Relaxed structures: Fm-3m BaS(100) on Cmcm MgTi2O5(110)

5 cells of BaS(100) on 2 of MgTi2O5(110), with [031] along [001]; the film is strained by +2.9% and −1.3% in the plane and +0.0% along its normal. The learned potential PET-MAD placed the film on the substrate, for up to three pairs of terminations. DFT then relaxed up to 6 Å on each side of the interface, with the rest of the substrate held and the rest of the film rigid, and the same atoms of each slab alone.

The interface (30 Ba, 24 Mg, 120 O, 30 S and 48 Ti atoms), relaxed in r2SCAN+rVV10:
252
Lattice="0 9.9689 0 -10.3978 0 0 0 0 51.2" pbc="T T F"
O -6.353 5.537 6.728
O -1.155 5.537 6.728
O -6.351 9.415 6.728
O -1.152 9.415 6.728
O -5.503 2.494 6.946
O -0.304 2.494 6.946
Mg -5.431 7.478 7.127
Mg -0.232 7.478 7.127
Ti -10.187 0.69 7.405
Ti -4.988 0.69 7.405
Ti -10.19 4.295 7.405
Ti -4.992 4.295 7.405
O -9.209 6.104 7.381
O -4.01 6.104 7.381
O -9.207 8.848 7.384
O -4.008 8.848 7.384
O -8.449 1.106 7.924
O -3.25 1.106 7.924
O -8.449 3.879 7.925
O -3.25 3.879 7.925
Ti -7.632 5.635 8.109
Ti -2.433 5.635 8.109
Ti -7.629 9.317 8.11
Ti -2.43 9.317 8.11
Mg -7.162 2.493 8.461
Mg -1.963 2.493 8.461
O -6.894 7.477 8.505
O -1.696 7.477 8.505
O -5.974 0.698 8.913
O -0.776 0.698 8.913
O -5.975 4.286 8.915
O -0.776 4.286 8.915
O -7.872 5.578 10.139
O -2.673 5.578 10.139
O -7.869 9.375 10.139
O -2.671 9.375 10.139
O -7.032 2.493 10.504
O -1.833 2.493 10.504
Mg -6.839 7.476 10.532
Mg -1.64 7.476 10.532
Ti -6.26 0.663 10.84
Ti -1.061 0.663 10.84
Ti -6.259 4.322 10.841
Ti -1.06 4.322 10.841
O -5.461 6.112 11.079
O -0.262 6.112 11.079
O -5.46 8.839 11.081
O -0.261 8.839 11.081
O -9.833 1.126 11.473
O -4.634 1.126 11.473
O -9.833 3.857 11.476
O -4.634 3.857 11.476
Ti -9.033 5.651 11.709
Ti -3.834 5.651 11.709
Ti -9.033 9.302 11.709
Ti -3.834 9.302 11.709
Mg -8.46 2.492 11.93
Mg -3.261 2.492 11.93
O -8.265 7.477 12.005
O -3.066 7.477 12.005
O -7.398 0.623 12.338
O -2.199 0.623 12.338
O -7.398 4.362 12.338
O -2.199 4.362 12.338
O -9.222 5.607 13.636
O -4.023 5.607 13.636
O -9.222 9.346 13.636
O -4.023 9.346 13.636
O -8.355 2.492 13.969
O -3.156 2.492 13.969
Mg -8.16 7.477 14.044
Mg -2.962 7.477 14.044
Ti -7.587 0.666 14.265
Ti -2.388 0.666 14.265
Ti -7.587 4.318 14.265
Ti -2.388 4.318 14.265
O -6.806 6.117 14.565
O -1.607 6.117 14.565
O -6.806 8.836 14.565
O -1.607 8.836 14.565
O -5.955 1.132 14.892
O -0.756 1.132 14.892
O -5.955 3.852 14.892
O -0.756 3.852 14.892
Ti -10.372 5.651 15.193
Ti -5.173 5.651 15.193
Ti -10.372 9.302 15.193
Ti -5.173 9.302 15.193
Mg -9.799 2.492 15.413
Mg -4.6 2.492 15.413
O -9.604 7.477 15.488
O -4.405 7.477 15.488
O -8.737 0.623 15.821
O -3.538 0.623 15.821
O -8.737 4.362 15.821
O -3.538 4.362 15.821
O -5.362 5.607 17.119
O -0.163 5.607 17.119
O -5.362 9.346 17.119
O -0.163 9.346 17.119
O -9.694 2.492 17.452
O -4.495 2.492 17.452
Mg -9.5 7.477 17.527
Mg -4.301 7.477 17.527
Ti -8.926 0.666 17.748
Ti -3.727 0.666 17.748
Ti -8.926 4.318 17.748
Ti -3.727 4.318 17.748
O -8.145 6.117 18.048
O -2.946 6.117 18.048
O -8.145 8.836 18.048
O -2.946 8.836 18.048
O -7.294 1.132 18.375
O -2.095 1.132 18.375
O -7.294 3.852 18.375
O -2.095 3.852 18.375
Ti -6.513 5.651 18.675
Ti -1.314 5.651 18.675
Ti -6.513 9.302 18.675
Ti -1.314 9.302 18.675
Mg -5.939 2.492 18.896
Mg -0.74 2.492 18.896
O -5.744 7.477 18.971
O -0.545 7.477 18.971
O -10.077 0.623 19.304
O -4.878 0.623 19.304
O -10.077 4.362 19.304
O -4.878 4.362 19.304
O -6.701 5.607 20.602
O -1.502 5.607 20.602
O -6.701 9.346 20.602
O -1.502 9.346 20.602
O -5.835 2.492 20.935
O -0.636 2.492 20.935
Mg -5.64 7.477 21.01
Mg -0.441 7.477 21.01
Ti -5.112 4.312 21.232
Ti -10.304 0.698 21.269
Ti -5.081 0.683 21.267
Ti -10.257 4.304 21.277
O -4.283 6.115 21.47
O -9.486 8.843 21.455
O -4.272 8.845 21.483
O -9.489 6.102 21.563
O -8.656 1.127 21.886
O -3.447 1.144 21.88
O -8.642 3.836 21.895
O -3.461 3.858 21.875
Ti -2.671 5.63 22.061
Ti -7.872 9.302 22.061
Ti -2.651 9.312 22.088
Ti -7.858 5.654 22.205
Mg -7.271 2.469 22.441
O -7.095 7.458 22.428
O -1.893 7.489 22.426
Mg -2.077 2.506 22.462
O -6.212 0.629 22.813
O -1.032 0.668 22.833
O -6.244 4.349 22.808
O -1.002 4.334 22.846
O -2.891 5.666 23.976
O -8.129 9.252 23.957
O -2.924 9.347 24.016
O -8.082 5.64 24.144
Mg -1.699 7.427 24.426
O -7.163 2.453 24.506
Mg -7.002 7.456 24.474
O -2.034 2.513 24.565
Ti -6.442 0.611 24.835
Ti -6.49 4.354 24.774
Ti -1.309 0.68 24.883
Ti -1.193 4.326 24.855
O -5.596 8.829 24.861
O -0.486 8.88 24.875
O -5.634 6.121 24.957
O -0.381 6.077 25.091
Ti -3.924 5.679 25.436
Ti -9.175 9.255 25.417
Ti -3.917 9.22 25.49
O -4.862 3.927 25.565
O -10.116 1.094 25.713
O -10.055 3.795 25.699
O -4.931 1.033 25.791
Ti -9.163 5.622 25.89
O -3.253 7.461 25.926
O -8.575 7.561 26.007
Mg -8.499 2.393 26.051
Mg -3.51 2.555 26.058
O -7.706 0.349 26.158
O -2.433 4.633 26.221
O -2.564 0.51 26.261
O -7.62 4.384 26.256
S -9.539 5.599 28.328
Ba -2.188 6.509 28.428
Ba -0.426 2.384 28.483
S -3.457 3.259 28.65
Ba -6.379 4.502 28.562
S -5.299 7.458 28.603
Ba -8.317 8.583 28.628
Ba -4.316 0.397 28.744
S -7.783 1.803 28.692
S -1.021 9.337 28.788
S -0.251 2.52 31.724
Ba -9.547 5.474 31.715
S -2.236 6.433 31.71
S -4.378 0.481 31.797
Ba -7.532 1.532 31.767
Ba -3.327 3.479 31.781
S -6.455 4.496 31.774
Ba -5.344 7.434 31.783
S -8.441 8.444 31.777
Ba -1.188 9.436 31.795
Ba -4.35 0.487 34.954
S -7.469 1.484 34.954
Ba -0.191 2.481 34.954
S -3.31 3.478 34.954
Ba -6.429 4.475 34.954
S -9.549 5.472 34.954
Ba -2.27 6.469 34.954
S -5.39 7.465 34.954
Ba -8.509 8.462 34.954
S -1.231 9.459 34.954
S -4.35 0.487 38.147
Ba -7.469 1.484 38.147
S -0.191 2.481 38.147
Ba -3.31 3.478 38.147
S -6.429 4.475 38.147
Ba -9.549 5.472 38.147
S -2.27 6.469 38.147
Ba -5.39 7.465 38.147
S -8.509 8.462 38.147
Ba -1.231 9.459 38.147
Ba -4.345 0.486 41.346
Ba -0.186 2.48 41.346
Ba -6.425 4.474 41.346
Ba -2.266 6.468 41.346
Ba -8.504 8.462 41.346
S -7.47 1.487 41.353
S -3.311 3.481 41.353
S -9.549 5.474 41.353
S -5.39 7.468 41.353
S -1.231 9.462 41.353
S -4.346 0.482 44.472
Ba -7.466 1.477 44.471
S -0.186 2.476 44.472
Ba -3.307 3.47 44.471
S -6.425 4.469 44.472
Ba -9.546 5.464 44.471
S -2.266 6.463 44.472
Ba -5.386 7.458 44.471
S -8.505 8.457 44.472
Ba -1.227 9.452 44.471

The strained slab of Fm-3m BaS(100) alone (30 Ba and 30 S atoms), relaxed in r2SCAN+rVV10:
60
Lattice="0 9.9689 0 -10.3978 0 0 0 0 30.24" pbc="T T F"
Ba -4.339 0.476 7.194
S -7.456 1.476 7.2
Ba -0.18 2.47 7.197
S -3.296 3.469 7.198
Ba -6.418 4.467 7.198
S -9.536 5.463 7.199
Ba -2.255 6.456 7.197
S -5.377 7.456 7.198
Ba -8.497 8.452 7.198
S -1.219 9.45 7.199
S -4.343 0.486 10.32
Ba -7.458 1.477 10.325
S -0.183 2.478 10.318
Ba -3.303 3.473 10.326
S -6.42 4.473 10.32
Ba -9.539 5.466 10.325
S -2.26 6.465 10.319
Ba -5.379 7.461 10.326
S -8.498 8.457 10.319
Ba -1.223 9.455 10.325
Ba -4.341 0.484 13.528
S -7.46 1.481 13.528
Ba -0.182 2.478 13.528
S -3.301 3.475 13.528
Ba -6.42 4.472 13.528
S -9.54 5.468 13.528
Ba -2.261 6.465 13.528
S -5.38 7.462 13.528
Ba -8.5 8.459 13.528
S -1.221 9.456 13.528
S -4.341 0.484 16.721
Ba -7.46 1.481 16.721
S -0.182 2.478 16.721
Ba -3.301 3.475 16.721
S -6.42 4.472 16.721
Ba -9.54 5.468 16.721
S -2.261 6.465 16.721
Ba -5.38 7.462 16.721
S -8.5 8.459 16.721
Ba -1.221 9.456 16.721
Ba -4.336 0.483 19.92
S -7.461 1.484 19.928
Ba -0.177 2.477 19.92
S -3.302 3.478 19.928
Ba -6.416 4.471 19.92
S -9.54 5.471 19.928
Ba -2.256 6.465 19.92
S -5.381 7.465 19.928
Ba -8.495 8.459 19.92
S -1.222 9.459 19.928
S -4.336 0.479 23.046
Ba -7.457 1.474 23.045
S -0.177 2.473 23.046
Ba -3.298 3.467 23.045
S -6.416 4.466 23.046
Ba -9.537 5.461 23.045
S -2.257 6.46 23.046
Ba -5.377 7.455 23.045
S -8.495 8.454 23.046
Ba -1.218 9.449 23.045
